Relaxed crystal structures

GdAl3 (R-3m), relaxed in r2SCAN:
{"group": "R-3m", "cell": {"a": 6.22, "c": 21.079}, "sites": [["Gd", "3a", 0, 0, 0], ["Gd", "6c", 0, 0, 0.2173], ["Al", "9e", 0.5, 0, 0], ["Al", "18h", 0.1451, 0.8549, 0.5566]]}

GdAl2 (Fd-3m), relaxed in PBE:
{"group": "Fd-3m", "origin": 2, "cell": {"a": 7.914}, "sites": [["Gd", "8a", 0.125, 0.125, 0.125], ["Al", "16d", 0.5, 0.5, 0.5]]}

GdScBe2Si2 (P-3m1), relaxed in r2SCAN:
{"group": "P-3m1", "cell": {"a": 3.83, "c": 7.785}, "sites": [["Gd", "1a", 0, 0, 0], ["Sc", "1b", 0, 0, 0.5], ["Be", "2d", "1/3", "2/3", 0.2688], ["Si", "2d", "1/3", "2/3", 0.7329]]}

GdLuAl6 (Fm-3m), relaxed in r2SCAN:
{"group": "Fm-3m", "cell": {"a": 8.419}, "sites": [["Gd", "4a", 0, 0, 0], ["Lu", "4b", 0.5, 0.5, 0.5], ["Al", "24d", 0, 0.25, 0.25]]}

GdScAl6 (Fm-3m), relaxed in r2SCAN:
{"group": "Fm-3m", "cell": {"a": 8.349}, "sites": [["Gd", "4a", 0, 0, 0], ["Sc", "4b", 0.5, 0.5, 0.5], ["Al", "24d", 0, 0.25, 0.25]]}

GdBe2Si2 (I4/mmm), relaxed in r2SCAN:
{"group": "I4/mmm", "cell": {"a": 3.898, "c": 9.809}, "sites": [["Gd", "2a", 0, 0, 0], ["Be", "4d", 0, 0.5, 0.25], ["Si", "4e", 0, 0, 0.3763]]}

GdScBe2Si2 (P-6m2), relaxed in r2SCAN:
{"group": "P-6m2", "cell": {"a": 3.828, "c": 7.798}, "sites": [["Gd", "1a", 0, 0, 0], ["Sc", "1b", 0, 0, 0.5], ["Be", "2h", "1/3", "2/3", 0.278], ["Si", "2i", "2/3", "1/3", 0.2646]]}

GdBeGe (P-6m2), relaxed in r2SCAN:
{"group": "P-6m2", "cell": {"a": 3.934, "c": 4.136}, "sites": [["Gd", "1a", 0, 0, 0], ["Be", "1d", "1/3", "2/3", 0.5], ["Ge", "1f", "2/3", "1/3", 0.5]]}

GdSc2Be3Si3 (P-6m2), relaxed in r2SCAN:
{"group": "P-6m2", "cell": {"a": 3.802, "c": 11.529}, "sites": [["Gd", "1a", 0, 0, 0], ["Sc", "2g", 0, 0, 0.3406], ["Be", "2h", "1/3", "2/3", 0.1867], ["Be", "1d", "1/3", "2/3", 0.5], ["Si", "2i", "2/3", "1/3", 0.1803], ["Si", "1f", "2/3", "1/3", 0.5]]}
